Relaxed structures from a DFT study of F2 adsorbed on bare MgO(100)

They can include metastable forms and reference structures, such as a clean host or a free molecule. Learned potentials proposed many of the starting structures, and made any amorphous part.

A slab (2 F, 48 Mg and 48 O atoms), relaxed in r2SCAN+rVV10 with the first 32 atoms held:
98
Lattice="11.8655 0 0 0 11.8655 0 0 0 21" pbc="T T F"
O 1.464 1.476 5
O 4.431 1.476 5
O 7.397 1.476 5
O 10.364 1.476 5
Mg 2.948 2.96 5.04
Mg 5.915 2.96 5.04
Mg 8.881 2.96 5.04
Mg 11.847 2.96 5.04
O 1.464 4.442 5
O 4.431 4.442 5
O 7.397 4.442 5
O 10.364 4.442 5
Mg 2.948 5.926 5.04
Mg 5.915 5.926 5.04
Mg 8.881 5.926 5.04
Mg 11.847 5.926 5.04
O 1.464 7.408 5
O 4.431 7.408 5
O 7.397 7.408 5
O 10.364 7.408 5
Mg 2.948 8.892 5.04
Mg 5.915 8.892 5.04
Mg 8.881 8.892 5.04
Mg 11.847 8.892 5.04
O 1.464 10.375 5
O 4.431 10.375 5
O 7.397 10.375 5
O 10.364 10.375 5
Mg 2.948 11.859 5.04
Mg 5.915 11.859 5.04
Mg 8.881 11.859 5.04
Mg 11.847 11.859 5.04
O 11.852 11.856 7.023
Mg 4.425 1.472 7.131
Mg 7.422 1.461 7.146
Mg 10.395 1.456 7.143
O 2.947 2.954 7.128
O 5.911 2.953 7.119
O 8.865 2.979 7.102
O 11.854 2.981 7.125
Mg 1.464 4.433 7.13
Mg 4.428 4.431 7.123
Mg 7.392 4.435 7.114
Mg 10.369 4.435 7.128
O 2.953 5.925 7.114
O 5.911 5.92 7.114
O 8.874 5.932 7.111
O 11.849 5.936 7.112
Mg 1.472 7.415 7.119
Mg 4.434 7.4 7.117
Mg 7.387 7.397 7.116
Mg 10.365 7.419 7.123
O 2.958 8.886 7.12
O 5.917 8.885 7.119
O 8.87 8.878 7.113
O 11.86 8.885 7.114
Mg 4.431 10.368 7.126
Mg 7.416 10.384 7.146
Mg 10.393 10.425 7.141
O 2.951 11.849 7.129
O 5.916 11.851 7.123
O 8.88 11.852 7.119
Mg 1.41 1.454 7.19
Mg 1.432 10.413 7.173
O 10.312 1.601 9.11
O 10.31 10.213 9.136
O 4.441 1.463 9.238
O 7.391 1.474 9.249
Mg 2.951 2.947 9.224
Mg 5.914 2.95 9.208
Mg 8.861 2.975 9.201
O 4.434 4.433 9.237
O 7.389 4.443 9.228
O 1.482 4.48 9.223
O 10.348 4.507 9.218
Mg 2.959 5.913 9.201
Mg 5.91 5.908 9.203
Mg 8.864 5.919 9.197
Mg 11.853 5.962 9.196
O 1.472 7.401 9.229
O 4.439 7.392 9.237
O 7.386 7.389 9.234
O 10.358 7.398 9.226
Mg 8.838 8.845 9.214
Mg 0.001 8.937 9.208
Mg 2.979 8.853 9.211
Mg 5.914 8.875 9.206
O 4.448 10.359 9.235
Mg 2.925 11.835 9.216
Mg 5.928 11.854 9.214
O 1.506 1.454 9.251
O 1.545 10.298 9.283
O 7.385 10.352 9.252
Mg 11.846 3.095 9.4
Mg 8.953 11.828 9.44
Mg 11.645 0.656 10.247
F 10.069 11.805 11.114
F 11.851 2.339 11.191

A slab (2 F, 48 Mg and 48 O atoms), relaxed in r2SCAN+rVV10 with the first 32 atoms held:
98
Lattice="11.8655 0 0 0 11.8655 0 0 0 21" pbc="T T F"
O 1.464 1.476 5
O 4.431 1.476 5
O 7.397 1.476 5
O 10.364 1.476 5
Mg 2.948 2.96 5.04
Mg 5.915 2.96 5.04
Mg 8.881 2.96 5.04
Mg 11.847 2.96 5.04
O 1.464 4.442 5
O 4.431 4.442 5
O 7.397 4.442 5
O 10.364 4.442 5
Mg 2.948 5.926 5.04
Mg 5.915 5.926 5.04
Mg 8.881 5.926 5.04
Mg 11.847 5.926 5.04
O 1.464 7.408 5
O 4.431 7.408 5
O 7.397 7.408 5
O 10.364 7.408 5
Mg 2.948 8.892 5.04
Mg 5.915 8.892 5.04
Mg 8.881 8.892 5.04
Mg 11.847 8.892 5.04
O 1.464 10.375 5
O 4.431 10.375 5
O 7.397 10.375 5
O 10.364 10.375 5
Mg 2.948 11.859 5.04
Mg 5.915 11.859 5.04
Mg 8.881 11.859 5.04
Mg 11.847 11.859 5.04
Mg 1.469 7.413 7.018
Mg 1.468 1.472 7.116
Mg 4.435 1.469 7.121
Mg 7.395 1.474 7.116
Mg 10.362 1.475 7.119
O 2.949 2.967 7.117
O 5.918 2.959 7.115
O 8.881 2.96 7.115
O 11.847 2.969 7.121
Mg 1.471 4.443 7.132
Mg 4.445 4.437 7.114
Mg 7.396 4.441 7.119
Mg 10.353 4.432 7.11
O 2.929 5.941 7.147
O 5.917 5.922 7.117
O 8.89 5.925 7.12
O 11.862 5.941 7.145
Mg 7.393 7.412 7.117
Mg 10.364 7.415 7.132
O 2.914 8.858 7.137
O 5.916 8.893 7.121
O 8.888 8.893 7.117
O 11.863 8.873 7.147
Mg 7.39 10.379 7.121
Mg 10.359 10.389 7.114
O 2.948 11.86 7.121
O 5.919 11.863 7.114
O 8.881 11.862 7.115
O 11.844 11.861 7.117
Mg 4.418 7.433 7.159
Mg 1.489 10.363 7.159
Mg 4.418 10.362 7.15
Mg 2.951 0.003 9.218
Mg 11.853 0.017 9.205
O 1.466 1.498 9.231
O 4.432 1.487 9.231
O 7.401 1.479 9.235
O 10.365 1.481 9.234
Mg 2.956 2.949 9.2
Mg 11.85 2.943 9.2
Mg 5.919 2.953 9.202
Mg 8.873 2.951 9.201
O 4.452 4.423 9.232
O 7.402 4.443 9.234
O 10.344 4.423 9.236
O 1.472 4.478 9.234
Mg 11.751 5.829 9.219
Mg 3.064 5.871 9.226
Mg 5.939 5.931 9.205
Mg 8.864 5.928 9.2
O 4.462 7.384 9.228
O 7.42 7.41 9.231
O 10.399 7.416 9.233
Mg 5.925 8.895 9.218
Mg 8.871 8.9 9.2
Mg 11.793 9.008 9.226
O 1.44 10.406 9.228
O 4.475 10.419 9.221
O 7.408 10.376 9.231
O 10.344 10.396 9.232
Mg 5.919 11.863 9.206
Mg 8.875 11.863 9.202
O 1.525 7.468 9.361
Mg 3.08 9.025 9.676
F 0.992 6.938 10.658
F 2.91 8.855 11.478

A slab (2 F, 48 Mg and 48 O atoms, net moment 2 μB), relaxed in r2SCAN+rVV10 with the first 32 atoms held:
98
Lattice="11.8655 0 0 0 11.8655 0 0 0 21" pbc="T T F"
O 1.464 1.476 5
O 4.431 1.476 5
O 7.397 1.476 5
O 10.364 1.476 5
Mg 2.948 2.96 5.04
Mg 5.915 2.96 5.04
Mg 8.881 2.96 5.04
Mg 11.847 2.96 5.04
O 1.464 4.442 5
O 4.431 4.442 5
O 7.397 4.442 5
O 10.364 4.442 5
Mg 2.948 5.926 5.04
Mg 5.915 5.926 5.04
Mg 8.881 5.926 5.04
Mg 11.847 5.926 5.04
O 1.464 7.408 5
O 4.431 7.408 5
O 7.397 7.408 5
O 10.364 7.408 5
Mg 2.948 8.892 5.04
Mg 5.915 8.892 5.04
Mg 8.881 8.892 5.04
Mg 11.847 8.892 5.04
O 1.464 10.375 5
O 4.431 10.375 5
O 7.397 10.375 5
O 10.364 10.375 5
Mg 2.948 11.859 5.04
Mg 5.915 11.859 5.04
Mg 8.881 11.859 5.04
Mg 11.847 11.859 5.04
O 11.85 11.85 7.041
Mg 1.414 1.454 7.149
Mg 4.432 1.468 7.123
Mg 7.415 1.468 7.13
Mg 10.388 1.466 7.146
O 2.948 2.951 7.126
O 5.909 2.953 7.118
O 8.863 2.976 7.102
O 11.854 2.976 7.128
Mg 1.456 4.421 7.127
Mg 4.432 4.429 7.117
Mg 7.394 4.435 7.112
Mg 10.361 4.43 7.123
O 2.949 5.922 7.12
O 5.909 5.92 7.115
O 8.874 5.934 7.114
O 11.851 5.935 7.121
Mg 1.474 7.405 7.116
Mg 4.438 7.398 7.118
Mg 7.39 7.397 7.112
Mg 10.359 7.416 7.13
O 2.95 8.886 7.129
O 5.919 8.883 7.12
O 8.887 8.892 7.134
O 11.852 8.895 7.137
Mg 4.442 10.366 7.118
Mg 7.417 10.385 7.141
Mg 10.389 10.436 7.085
O 2.952 11.842 7.131
O 5.916 11.849 7.122
O 8.882 11.847 7.133
Mg 1.433 10.411 7.176
O 10.298 1.564 9.126
O 10.313 10.141 9.132
O 1.524 1.405 9.208
O 4.44 1.458 9.239
O 7.384 1.474 9.246
Mg 2.971 2.936 9.206
Mg 5.918 2.944 9.204
Mg 8.861 2.972 9.188
O 1.472 4.447 9.233
O 4.43 4.429 9.237
O 7.385 4.44 9.229
O 10.339 4.493 9.227
Mg 2.967 5.902 9.201
Mg 5.913 5.904 9.201
Mg 8.868 5.909 9.198
Mg 11.822 5.934 9.198
O 1.478 7.389 9.242
O 4.437 7.39 9.24
O 7.378 7.383 9.239
O 10.36 7.399 9.242
Mg 8.799 8.815 9.23
Mg 0.03 8.867 9.222
Mg 3.001 8.86 9.212
Mg 5.915 8.883 9.204
O 4.452 10.354 9.237
Mg 2.982 11.815 9.209
Mg 5.933 11.853 9.208
Mg 8.902 0.026 9.335
O 1.52 10.308 9.308
O 7.399 10.356 9.256
Mg 11.781 3.064 9.393
Mg 11.722 0.562 10.095
F 10.222 11.46 10.886
F 0.045 2.196 11.15

A slab (48 Mg and 48 O atoms), relaxed in r2SCAN+rVV10 with the first 32 atoms held:
96
Lattice="11.8655 0 0 0 11.8655 0 0 0 21" pbc="T T F"
O 1.464 1.476 5
O 4.431 1.476 5
O 7.397 1.476 5
O 10.364 1.476 5
Mg 2.948 2.96 5.04
Mg 5.915 2.96 5.04
Mg 8.881 2.96 5.04
Mg 11.847 2.96 5.04
O 1.464 4.442 5
O 4.431 4.442 5
O 7.397 4.442 5
O 10.364 4.442 5
Mg 2.948 5.926 5.04
Mg 5.915 5.926 5.04
Mg 8.881 5.926 5.04
Mg 11.847 5.926 5.04
O 1.464 7.408 5
O 4.431 7.408 5
O 7.397 7.408 5
O 10.364 7.408 5
Mg 2.948 8.892 5.04
Mg 5.915 8.892 5.04
Mg 8.881 8.892 5.04
Mg 11.847 8.892 5.04
O 1.464 10.375 5
O 4.431 10.375 5
O 7.397 10.375 5
O 10.364 10.375 5
Mg 2.948 11.859 5.04
Mg 5.915 11.859 5.04
Mg 8.881 11.859 5.04
Mg 11.847 11.859 5.04
Mg 1.465 1.465 7.098
Mg 4.431 1.467 7.133
Mg 7.397 1.472 7.115
Mg 10.364 1.467 7.133
O 5.913 2.962 7.119
O 8.882 2.962 7.119
Mg 1.465 4.439 7.107
Mg 4.43 4.444 7.133
Mg 7.397 4.445 7.111
Mg 10.365 4.445 7.133
O 2.951 5.93 7.124
O 5.915 5.927 7.119
O 8.88 5.927 7.119
O 11.844 5.93 7.125
Mg 1.465 7.415 7.12
Mg 4.439 7.417 7.107
Mg 7.397 7.411 7.116
Mg 10.356 7.417 7.107
O 2.955 8.89 7.111
O 5.918 8.891 7.115
O 8.877 8.891 7.115
O 11.839 8.89 7.111
Mg 1.464 10.377 7.124
Mg 4.435 10.373 7.117
Mg 7.397 10.374 7.114
Mg 10.36 10.373 7.117
O 2.95 11.859 7.126
O 5.917 11.855 7.116
O 8.878 11.855 7.116
O 11.845 11.859 7.126
O 2.933 2.959 7.175
O 11.862 2.959 7.176
O 4.478 1.458 9.242
O 7.397 1.476 9.231
O 10.317 1.458 9.242
Mg 5.948 2.959 9.199
Mg 8.847 2.959 9.199
O 7.397 4.445 9.233
O 4.448 4.459 9.247
O 10.347 4.459 9.247
O 1.464 4.734 9.187
Mg 5.931 5.93 9.2
Mg 8.864 5.93 9.2
Mg 3.019 6.013 9.213
Mg 11.776 6.013 9.213
O 1.465 7.44 9.229
O 4.451 7.425 9.235
O 7.397 7.409 9.237
O 10.344 7.426 9.236
Mg 2.946 8.897 9.194
Mg 5.92 8.895 9.2
Mg 8.874 8.895 9.2
Mg 11.848 8.897 9.194
O 1.465 10.338 9.213
O 4.444 10.36 9.234
O 7.397 10.373 9.236
O 10.35 10.36 9.234
Mg 5.928 11.85 9.204
Mg 8.867 11.85 9.204
Mg 3.1 2.917 9.322
Mg 11.695 2.917 9.321
Mg 2.976 11.788 9.264
Mg 11.819 11.788 9.264
O 1.465 3.569 10.207
